Relaxed surfaces of Ba2LaRh (P4/nmm)

Miller indices refer to the conventional cell with roughly a = 4.1 Å, c = 20.4 Å. A slab's termination, or an adsorbate's site, needn't be the most stable one. Unless it was free, the lattice is the bulk crystal's, which may come from another functional.

A (001) slab (4 Ba, 2 La and 2 Rh atoms, net moment 0.2 μB), relaxed in r2SCAN+rVV10 with the first 3 atoms held:
8
Lattice="4.1558 0 0 0 4.1558 0 0 0 31.821" pbc="T T F"
Ba 1.039 1.039 14.965
Rh 1.039 1.039 17.855
La 3.117 3.117 18.112
Ba 1.039 1.039 7.835
Ba 3.117 3.117 11.3
La 1.039 1.039 20.784
Rh 3.117 3.117 21.034
Ba 3.117 3.117 23.889

A (001) slab (4 Ba, 2 La and 2 Rh atoms, net moment 1 μB), relaxed in r2SCAN+rVV10:
8
Lattice="4.1558 0 0 0 4.1558 0 0 0 31.9428" pbc="T T F"
Ba 3.117 3.117 7.885
Ba 1.039 1.039 11.48
Rh 1.039 1.039 14.377
La 3.117 3.117 14.652
La 1.039 1.039 17.291
Rh 3.117 3.117 17.566
Ba 3.117 3.117 20.463
Ba 1.039 1.039 24.057
